Relaxed crystal structures

KCuFeSe2 (I-4m2), relaxed in r2SCAN:
{"group": "I-4m2", "cell": {"a": 4.033, "c": 13.706}, "sites": [["K", "2a", 0, 0, 0], ["Fe", "2c", 0, 0.5, 0.25], ["Cu", "2d", 0, 0.5, 0.75], ["Se", "4e", 0, 0, 0.3552]]}

K2Fe3Se4 (Ibam), relaxed in r2SCAN:
{"group": "Ibam", "cell": {"a": 5.635, "b": 11.536, "c": 13.567}, "sites": [["K", "8j", 0.2578, 0.124, 0], ["Fe", "4a", 0, 0, 0.25], ["Fe", "8g", 0, 0.2551, 0.25], ["Se", "16k", 0.2608, 0.3729, 0.1463]]}

K2FeZrSe4 (P2/m), relaxed in r2SCAN:
{"group": "P2/m", "cell": {"a": 6.901, "b": 3.942, "c": 7.89, "beta": 107.49}, "sites": [["Fe", "1a", 0, 0, 0], ["Zr", "1e", 0.5, 0.5, 0], ["K", "1f", 0, 0.5, 0.5], ["K", "1g", 0.5, 0, 0.5], ["Se", "2m", 0.7278, 0, 0.2009], ["Se", "2n", 0.2266, 0.5, 0.1861]]}

KFeCr2Se4 (R-3m), relaxed in r2SCAN:
{"group": "R-3m", "cell": {"a": 3.753, "c": 40.433}, "sites": [["Fe", "3a", 0, 0, 0], ["K", "3b", 0, 0, 0.5], ["Cr", "6c", 0, 0, 0.0744], ["Se", "6c", 0, 0, 0.3712], ["Se", "6c", 0, 0, 0.2257]]}

KFeTi2Se5 (P21/m), relaxed in r2SCAN:
{"group": "P2_1/m", "cell": {"a": 13.094, "b": 3.678, "c": 8.932, "beta": 107.64}, "sites": [["K", "2e", 0.6674, 0.25, 0.4915], ["Fe", "2e", 0.8497, 0.25, 0.9937], ["Ti", "2e", 0.6222, 0.75, -0.0248], ["Ti", "2e", 0.9314, 0.25, 0.3194], ["Se", "2e", 0.9855, 0.75, 0.1548], ["Se", "2e", 0.73, 0.25, 0.1603], ["Se", "2e", 0.5018, 0.75, 0.1817], ["Se", "2e", 0.2544, 0.25, 0.1891], ["Se", "2e", 0.8792, 0.75, 0.4884]]}

KFeZr2Se5 (P21/m), relaxed in r2SCAN:
{"group": "P2_1/m", "cell": {"a": 14.841, "b": 3.8, "c": 9.295, "beta": 113.23}, "sites": [["K", "2e", 0.6813, 0.25, 0.4881], ["Fe", "2e", 0.796, 0.25, 0.9759], ["Zr", "2e", 0.6159, 0.75, 0.969], ["Zr", "2e", 0.9196, 0.25, 0.313], ["Se", "2e", 0.9346, 0.75, 0.1218], ["Se", "2e", 0.7189, 0.25, 0.1693], ["Se", "2e", 0.5141, 0.75, 0.1852], ["Se", "2e", 0.2876, 0.25, 0.2116], ["Se", "2e", 0.8885, 0.75, 0.5039]]}

KFeTi2Se4 (R-3m), relaxed in r2SCAN:
{"group": "R-3m", "cell": {"a": 3.821, "c": 40.184}, "sites": [["Fe", "3a", 0, 0, 0], ["K", "3b", 0, 0, 0.5], ["Ti", "6c", 0, 0, 0.0728], ["Se", "6c", 0, 0, 0.3682], ["Se", "6c", 0, 0, 0.2249]]}

K2FeTiSe4 (P2/c), relaxed in r2SCAN:
{"group": "P2/c", "cell": {"a": 7.834, "b": 7.74, "c": 6.657, "beta": 106.77}, "sites": [["Fe", "2e", 0, 0.1275, 0.25], ["Ti", "2e", 0, 0.6415, 0.25], ["K", "2f", 0.5, 0.3725, 0.25], ["K", "2f", 0.5, 0.8733, 0.25], ["Se", "4g", 0.1896, 0.1273, 0.9749], ["Se", "4g", 0.1858, 0.6173, 0.9813]]}

K4MgFeSe4 (I222), relaxed in r2SCAN:
{"group": "I222", "cell": {"a": 7.09, "b": 13.24, "c": 6.424}, "sites": [["Fe", "2a", 0, 0, 0], ["Mg", "2c", 0, 0, 0.5], ["K", "8k", 0.1637, 0.354, 0.2524], ["Se", "8k", 0.195, 0.1056, 0.2421]]}
